Relaxed structures from a DFT study of Fe on Si's site at the 90° Shockley partial in Si (Fd-3m)

They can include metastable forms and reference structures, such as a clean host or a free molecule. Learned potentials proposed many of the starting structures, and made any amorphous part.

The defect in the dipole's cell (FeSi575, net moment 2 μB), relaxed in r2SCAN:
576
Lattice="18.8602 -18.9094 0.0129 21.0645 18.9094 -0.0214 0 0 15.3992" pbc="T T T"
Si 19.639 -16.149 0.029
Si 21.828 -15.348 0.025
Si 15.064 -13.003 0.024
Si 21.738 -12.99 0.016
Si 17.287 -12.206 0.023
Si 23.923 -12.16 0.011
Si 10.55 -9.87 0.022
Si 17.259 -9.839 0.015
Si 23.9 -9.818 0.003
Si 19.486 -9.053 0.01
Si 19.519 -6.691 0.008
Si 8.259 -5.886 0.015
Si 15.07 -5.896 0.005
Si 21.748 -5.902 0.001
Si 34.78 -3.606 0.014
Si 8.184 -3.512 0.003
Si 15.169 -3.529 0.002
Si 21.858 -3.542 0
Si 3.677 -2.759 0.028
Si 17.444 -2.754 0
Si 30.559 -2.719 0.002
Si 17.745 -0.405 0.008
Si 36.63 -0.42 0.025
Si 34.366 0.344 0.014
Si 1.079 0.397 0.046
Si 20.265 2.748 0.001
Si 33.998 2.702 0.035
Si 7.34 2.791 0.004
Si 13.745 2.897 0.013
Si 22.516 3.54 0.001
Si 36.213 3.54 0.018
Si 15.954 3.61 0.002
Si 29.372 5.808 0.029
Si 16.014 5.946 0.004
Si 22.62 5.899 0.001
Si 31.612 6.636 0.011
Si 18.226 6.713 -0.001
Si 24.866 6.671 0.006
Si 24.894 9.04 0.005
Si 18.245 9.06 0.004
Si 13.841 9.841 0.018
Si 20.454 9.85 0
Si 27.13 9.821 0.018
Si 13.81 12.18 0.044
Si 20.418 12.206 0.002
Si 27.103 12.198 0.006
Si 16.003 12.963 0.002
Si 22.628 12.993 0.001
Si 22.533 15.352 0.004
Si 18.086 16.135 0.009
Si 3.345 -0.4 0.091
Si 7.63 0.428 0.076
Si 29.349 3.402 0.056
Si 13.35 0.614 0.26
Fe 31.309 -0.583 0.649
Si 11.136 0.617 1.255
Si 11.719 -3.425 1.807
Si 27.788 -0.472 1.846
Si 23.342 0.385 1.848
Si 10.579 2.869 1.758
Si 18.422 -12.987 1.945
Si 25.026 -12.955 1.921
Si 13.905 -12.247 1.949
Si 20.63 -12.197 1.939
Si 13.897 -9.857 1.936
Si 20.598 -9.84 1.932
Si 27.19 -9.809 1.898
Si 16.136 -9.058 1.942
Si 29.408 -9.077 1.914
Si 9.432 -9.045 1.948
Si 22.807 -9.04 1.929
Si 29.4 -6.751 1.912
Si 16.169 -6.682 1.941
Si 22.839 -6.69 1.923
Si 9.435 -6.64 1.935
Si 18.416 -5.904 1.934
Si 25.056 -5.909 1.912
Si 11.687 -5.825 1.872
Si 25.156 -3.558 1.908
Si 18.522 -3.54 1.935
Si 27.382 -2.801 1.928
Si 14.057 -2.7 1.906
Si 20.775 -2.75 1.921
Si 33.287 -0.541 1.936
Si 21.063 -0.4 1.904
Si 37.696 0.405 1.934
Si 23.631 2.735 1.911
Si 4.076 2.762 1.94
Si 16.968 2.759 1.931
Si 19.196 3.548 1.927
Si 25.928 3.478 1.909
Si 6.228 3.611 1.907
Si 12.712 3.733 1.917
Si 32.733 5.813 1.937
Si 19.298 5.903 1.924
Si 25.995 5.857 1.918
Si 12.734 6.041 1.924
Si 14.947 6.748 1.928
Si 21.523 6.696 1.924
Si 8.344 6.775 1.857
Si 28.27 9.019 1.941
Si 14.948 9.078 1.935
Si 21.555 9.056 1.926
Si 23.781 9.843 1.927
Si 17.149 9.854 1.926
Si 17.111 12.197 1.929
Si 23.754 12.208 1.928
Si 19.304 12.991 1.928
Si 25.978 13.005 1.931
Si 19.204 15.341 1.928
Si 21.391 16.143 1.925
Si 21.071 18.502 1.936
Si 16.32 -16.143 1.956
Si 18.522 -15.344 1.954
Si 31.563 -5.904 1.965
Si 4.832 -3.537 1.956
Si 31.528 -3.53 2.01
Si 33.737 -2.835 1.97
Si 7.056 -2.707 1.961
Si 14.531 -0.371 2.006
Si 4.477 0.414 2.01
Si 16.75 0.404 1.954
Si 30.45 2.601 2.016
Si 32.756 3.406 1.954
Si 28.257 6.616 1.961
Si 6.791 -0.34 2.112
Si 30.051 0.24 2.389
Si 11.233 -0.341 3.463
Si 26.605 0.344 3.719
Si 9.468 3.686 3.693
Si 26.091 -9.067 3.831
Si 26.096 -6.739 3.839
Si 12.793 -6.63 3.828
Si 28.31 -6.035 3.842
Si 21.751 -5.9 3.847
Si 21.86 -3.545 3.839
Si 24.091 -2.758 3.828
Si 10.658 -2.648 3.755
Si 24.357 -0.408 3.787
Si 36.625 -0.407 3.845
Si 34.355 0.386 3.806
Si 20.277 2.749 3.847
Si 13.686 2.785 3.823
Si 22.529 3.537 3.835
Si 15.991 5.911 3.85
Si 22.632 5.901 3.842
Si 9.451 6.012 3.759
Si 18.208 6.691 3.847
Si 24.88 6.677 3.839
Si 11.642 6.781 3.843
Si 18.235 9.042 3.846
Si 11.636 9.103 3.845
Si 24.912 9.054 3.845
Si 13.842 9.859 3.849
Si 22.516 15.342 3.849
Si 19.646 -16.146 3.879
Si 21.832 -15.342 3.876
Si 15.076 -12.997 3.871
Si 21.734 -12.991 3.865
Si 17.297 -12.204 3.869
Si 23.926 -12.193 3.856
Si 10.549 -9.87 3.871
Si 17.268 -9.841 3.862
Si 23.891 -9.849 3.851
Si 19.492 -9.055 3.857
Si 12.777 -9.03 3.853
Si 19.526 -6.695 3.852
Si 15.055 -5.868 3.864
Si 8.322 -5.806 3.868
Si 28.336 -3.729 3.85
Si 34.813 -3.609 3.895
Si 15.129 -3.491 3.867
Si 8.309 -3.39 3.858
Si 3.653 -2.768 3.871
Si 17.423 -2.74 3.86
Si 3.329 -0.406 3.878
Si 17.728 -0.391 3.913
Si 1.094 0.404 3.86
Si 13.431 0.427 3.898
Si 20.003 0.397 3.858
Si 27.015 2.68 3.86
Si 34.007 2.736 3.865
Si 7.295 2.894 3.858
Si 15.902 3.558 3.85
Si 36.227 3.55 3.857
Si 29.37 5.797 3.908
Si 31.613 6.636 3.866
Si 20.444 9.838 3.851
Si 27.152 9.854 3.856
Si 13.818 12.197 3.86
Si 20.411 12.194 3.851
Si 27.146 12.248 3.851
Si 16.016 12.963 3.864
Si 22.618 12.984 3.851
Si 18.106 16.147 3.855
Si 30.459 -2.842 4.012
Si 29.354 3.385 3.962
Si 7.701 0.603 4.128
Si 29.916 -0.61 4.615
Si 9.906 0.608 5.126
Si 27.693 -0.613 5.536
Si 10.445 2.853 5.626
Si 11.709 -3.433 5.741
Si 23.332 0.398 5.734
Si 12.659 3.587 5.749
Si 8.356 6.749 5.71
Si 16.309 -16.149 5.809
Si 18.514 -15.352 5.806
Si 18.417 -12.993 5.798
Si 25.022 -12.944 5.795
Si 13.945 -12.201 5.795
Si 20.625 -12.205 5.792
Si 13.917 -9.826 5.777
Si 20.589 -9.849 5.786
Si 27.194 -9.827 5.752
Si 22.797 -9.058 5.775
Si 29.4 -9.063 5.784
Si 9.429 -9.049 5.795
Si 16.153 -9.044 5.785
Si 16.182 -6.677 5.778
Si 22.818 -6.712 5.774
Si 29.399 -6.741 5.788
Si 9.433 -6.647 5.791
Si 31.602 -5.992 5.823
Si 18.427 -5.902 5.776
Si 25.028 -5.943 5.764
Si 11.68 -5.831 5.766
Si 4.816 -3.554 5.787
Si 25.09 -3.608 5.764
Si 18.536 -3.543 5.771
Si 27.298 -2.897 5.754
Si 33.712 -2.791 5.8
Si 7.025 -2.71 5.776
Si 14.018 -2.694 5.816
Si 20.788 -2.749 5.765
Si 21.084 -0.4 5.768
Si 33.446 -0.426 5.778
Si 4.312 0.406 5.832
Si 16.592 0.41 5.837
Si 37.73 0.404 5.76
Si 23.612 2.748 5.766
Si 4.077 2.772 5.789
Si 16.956 2.753 5.776
Si 19.192 3.54 5.768
Si 25.888 3.515 5.762
Si 32.866 3.52 5.813
Si 6.235 3.63 5.802
Si 12.703 5.933 5.753
Si 19.296 5.899 5.77
Si 25.979 5.883 5.771
Si 32.788 5.889 5.79
Si 28.235 6.65 5.801
Si 14.911 6.712 5.768
Si 21.525 6.687 5.768
Si 21.555 9.047 5.772
Si 28.261 9.039 5.785
Si 14.928 9.057 5.773
Si 17.142 9.819 5.772
Si 23.781 9.83 5.772
Si 17.117 12.159 5.773
Si 23.749 12.196 5.772
Si 19.304 12.986 5.775
Si 25.971 12.99 5.774
Si 19.216 15.343 5.778
Si 21.404 16.145 5.779
Si 21.122 18.511 5.775
Si 31.583 -3.672 5.871
Si 6.523 -0.375 5.888
Si 14.269 -0.332 5.942
Si 30.648 2.677 5.898
Si 31.265 0.379 6.214
Si 9.81 -0.373 7.313
Si 26.749 0.335 7.524
Si 10.406 -2.682 7.599
Si 24.439 -0.41 7.626
Si 9.463 3.674 7.586
Si 9.441 5.997 7.636
Si 19.643 -16.149 7.733
Si 21.83 -15.347 7.727
Si 15.073 -12.994 7.726
Si 21.739 -12.99 7.717
Si 17.294 -12.2 7.724
Si 23.923 -12.161 7.712
Si 10.549 -9.864 7.724
Si 17.262 -9.835 7.716
Si 23.898 -9.82 7.704
Si 12.785 -9.051 7.704
Si 19.488 -9.051 7.711
Si 26.106 -9.039 7.677
Si 12.814 -6.665 7.678
Si 19.518 -6.69 7.707
Si 26.127 -6.7 7.688
Si 8.257 -5.885 7.715
Si 15.07 -5.894 7.705
Si 21.745 -5.901 7.699
Si 28.339 -5.933 7.707
Si 28.385 -3.589 7.712
Si 34.812 -3.635 7.697
Si 8.182 -3.511 7.704
Si 15.17 -3.527 7.701
Si 21.85 -3.542 7.697
Si 3.679 -2.761 7.729
Si 17.444 -2.753 7.696
Si 24.084 -2.753 7.684
Si 17.747 -0.403 7.701
Si 36.731 -0.411 7.701
Si 19.99 0.399 7.675
Si 34.523 0.37 7.673
Si 20.264 2.749 7.696
Si 27.023 2.692 7.66
Si 34.021 2.707 7.739
Si 7.338 2.789 7.703
Si 13.745 2.897 7.71
Si 29.332 3.434 7.743
Si 22.516 3.54 7.692
Si 15.954 3.612 7.697
Si 36.229 3.551 7.724
Si 29.362 5.828 7.721
Si 22.62 5.899 7.697
Si 16.013 5.95 7.695
Si 31.609 6.645 7.711
Si 11.646 6.739 7.675
Si 18.227 6.711 7.697
Si 24.866 6.672 7.699
Si 24.893 9.04 7.702
Si 11.643 9.06 7.678
Si 18.247 9.056 7.7
Si 13.849 9.824 7.71
Si 20.456 9.847 7.698
Si 27.13 9.819 7.714
Si 13.828 12.155 7.735
Si 20.421 12.203 7.7
Si 27.102 12.198 7.705
Si 16.021 12.94 7.691
Si 22.63 12.991 7.701
Si 22.535 15.35 7.704
Si 18.107 16.133 7.703
Si 30.599 -2.853 7.828
Si 3.352 -0.4 7.798
Si 1.091 0.398 7.76
Si 7.624 0.426 7.778
Si 13.352 0.614 7.959
Si 31.152 -0.62 8.369
Si 11.137 0.616 8.953
Si 33.334 -0.613 9.421
Si 11.72 -3.424 9.507
Si 23.308 0.391 9.549
Si 10.58 2.867 9.458
Si 18.421 -12.99 9.647
Si 25.023 -12.962 9.622
Si 13.895 -12.257 9.648
Si 20.628 -12.199 9.64
Si 13.892 -9.864 9.636
Si 20.595 -9.843 9.632
Si 27.184 -9.824 9.598
Si 16.131 -9.063 9.642
Si 29.403 -9.102 9.613
Si 9.43 -9.043 9.65
Si 22.803 -9.044 9.629
Si 29.398 -6.784 9.614
Si 16.165 -6.686 9.641
Si 22.83 -6.693 9.623
Si 9.434 -6.638 9.636
Si 18.412 -5.906 9.633
Si 25.045 -5.912 9.612
Si 11.686 -5.824 9.572
Si 25.134 -3.56 9.61
Si 18.516 -3.542 9.633
Si 33.749 -2.905 9.639
Si 20.766 -2.751 9.619
Si 27.349 -2.79 9.633
Si 14.059 -2.699 9.606
Si 21.041 -0.399 9.603
Si 27.589 -0.431 9.553
Si 23.619 2.739 9.609
Si 4.074 2.758 9.642
Si 16.969 2.762 9.628
Si 32.73 3.38 9.648
Si 19.198 3.547 9.626
Si 25.911 3.49 9.606
Si 6.225 3.605 9.608
Si 12.713 3.73 9.616
Si 32.719 5.797 9.632
Si 19.298 5.903 9.625
Si 25.987 5.865 9.617
Si 12.736 6.037 9.623
Si 14.95 6.739 9.625
Si 21.524 6.694 9.624
Si 8.34 6.764 9.557
Si 28.267 9.023 9.641
Si 14.954 9.066 9.632
Si 21.554 9.055 9.627
Si 17.154 9.846 9.626
Si 23.781 9.84 9.627
Si 17.118 12.187 9.628
Si 23.753 12.206 9.63
Si 19.309 12.987 9.628
Si 25.978 13.002 9.632
Si 19.21 15.337 9.628
Si 21.395 16.141 9.628
Si 16.323 -16.149 9.662
Si 18.523 -15.347 9.658
Si 31.592 -6.025 9.695
Si 31.577 -3.706 9.747
Si 4.831 -3.539 9.658
Si 7.054 -2.708 9.663
Si 14.536 -0.37 9.705
Si 4.473 0.411 9.72
Si 16.756 0.406 9.652
Si 37.703 0.4 9.655
Si 30.377 2.647 9.727
Si 28.25 6.622 9.662
Si 21.076 18.5 9.651
Si 6.788 -0.342 9.816
Si 29.781 0.343 9.963
Si 11.236 -0.341 11.162
Si 34.229 0.322 11.448
Si 26.498 0.37 11.447
Si 9.469 3.681 11.393
Si 26.084 -9.076 11.529
Si 26.085 -6.75 11.535
Si 12.791 -6.634 11.528
Si 28.299 -6.052 11.531
Si 21.741 -5.906 11.547
Si 28.32 -3.748 11.533
Si 21.842 -3.551 11.539
Si 24.066 -2.76 11.528
Si 10.659 -2.648 11.455
Si 24.286 -0.405 11.506
Si 36.546 -0.422 11.522
Si 20.276 2.748 11.55
Si 13.688 2.785 11.523
Si 22.528 3.537 11.541
Si 22.631 5.901 11.545
Si 9.45 6.006 11.459
Si 24.879 6.677 11.545
Si 11.642 6.77 11.544
Si 11.638 9.089 11.546
Si 24.911 9.054 11.548
Si 19.642 -16.15 11.583
Si 21.829 -15.346 11.578
Si 15.059 -13.018 11.569
Si 21.731 -12.995 11.566
Si 17.283 -12.218 11.569
Si 23.923 -12.198 11.556
Si 10.546 -9.877 11.57
Si 17.259 -9.852 11.562
Si 23.886 -9.856 11.55
Si 19.484 -9.062 11.557
Si 12.774 -9.035 11.552
Si 19.517 -6.702 11.552
Si 15.053 -5.87 11.564
Si 8.321 -5.806 11.569
Si 34.815 -3.62 11.588
Si 15.128 -3.492 11.568
Si 8.31 -3.39 11.559
Si 3.65 -2.77 11.575
Si 17.422 -2.74 11.562
Si 3.32 -0.409 11.59
Si 17.729 -0.39 11.617
Si 1.08 0.398 11.58
Si 13.435 0.427 11.597
Si 20.003 0.397 11.569
Si 26.979 2.694 11.564
Si 33.976 2.69 11.551
Si 7.295 2.891 11.559
Si 36.201 3.525 11.552
Si 15.904 3.558 11.551
Si 29.354 5.807 11.618
Si 15.993 5.911 11.553
Si 31.603 6.625 11.564
Si 18.208 6.692 11.55
Si 18.234 9.043 11.552
Si 13.856 9.812 11.564
Si 20.444 9.838 11.553
Si 27.151 9.852 11.56
Si 13.841 12.133 11.587
Si 20.409 12.194 11.556
Si 27.146 12.246 11.553
Si 16.019 12.95 11.562
Si 22.617 12.983 11.554
Si 22.513 15.34 11.555
Si 18.103 16.143 11.551
Si 30.457 -2.895 11.661
Si 29.315 3.403 11.681
Si 7.704 0.601 11.829
Si 29.87 -0.648 12.117
Si 9.909 0.607 12.826
Si 27.687 -0.624 13.174
Si 10.447 2.852 13.327
Si 27.191 -9.832 13.45
Si 11.71 -3.434 13.44
Si 27.28 -2.903 13.428
Si 8.355 6.745 13.409
Si 16.289 -16.16 13.504
Si 18.5 -15.362 13.504
Si 18.408 -13.002 13.497
Si 25.021 -12.946 13.494
Si 13.926 -12.224 13.492
Si 20.618 -12.211 13.491
Si 20.584 -9.855 13.485
Si 13.907 -9.843 13.476
Si 9.429 -9.052 13.496
Si 16.144 -9.055 13.484
Si 22.792 -9.063 13.474
Si 29.396 -9.072 13.48
Si 29.391 -6.752 13.477
Si 16.178 -6.685 13.478
Si 22.811 -6.717 13.472
Si 9.433 -6.649 13.49
Si 31.594 -6.015 13.514
Si 18.423 -5.906 13.477
Si 25.02 -5.947 13.459
Si 11.68 -5.833 13.466
Si 31.563 -3.695 13.54
Si 4.816 -3.555 13.488
Si 25.076 -3.612 13.455
Si 18.533 -3.546 13.474
Si 20.785 -2.751 13.471
Si 33.691 -2.812 13.486
Si 7.025 -2.711 13.476
Si 14.018 -2.694 13.516
Si 33.338 -0.469 13.473
Si 21.079 -0.402 13.487
Si 4.317 0.406 13.533
Si 16.593 0.41 13.541
Si 23.325 0.397 13.471
Si 37.64 0.384 13.464
Si 23.608 2.748 13.476
Si 4.078 2.77 13.489
Si 16.956 2.753 13.479
Si 19.192 3.54 13.472
Si 25.884 3.515 13.481
Si 32.828 3.467 13.503
Si 6.235 3.628 13.502
Si 12.66 3.586 13.45
Si 12.703 5.932 13.456
Si 19.296 5.899 13.473
Si 25.978 5.883 13.481
Si 32.766 5.852 13.485
Si 28.235 6.65 13.516
Si 14.914 6.703 13.479
Si 21.525 6.687 13.471
Si 14.932 9.044 13.494
Si 21.554 9.048 13.474
Si 28.26 9.038 13.492
Si 17.139 9.826 13.479
Si 23.781 9.83 13.475
Si 17.109 12.17 13.485
Si 23.749 12.196 13.474
Si 19.298 12.99 13.479
Si 25.971 12.989 13.476
Si 19.204 15.347 13.483
Si 21.393 16.145 13.482
Si 21.066 18.506 13.481
Si 6.526 -0.375 13.589
Si 14.269 -0.332 13.644
Si 30.601 2.608 13.595
Si 31.108 0.24 13.831
Si 9.814 -0.373 15.011
Si 26.845 0.306 15.233
Si 10.407 -2.682 15.298
Si 24.497 -0.416 15.335
Si 9.465 3.677 15.286
Si 9.441 6 15.337
Si 12.784 -9.054 15.402
Si 26.107 -9.034 15.374
Si 12.814 -6.668 15.377
Si 26.128 -6.693 15.381
Si 28.342 -5.928 15.392
Si 28.389 -3.579 15.378
Si 24.096 -2.754 15.386
Si 19.987 0.398 15.388
Si 27.042 2.673 15.366
Si 11.645 6.744 15.376
Si 11.64 9.067 15.38
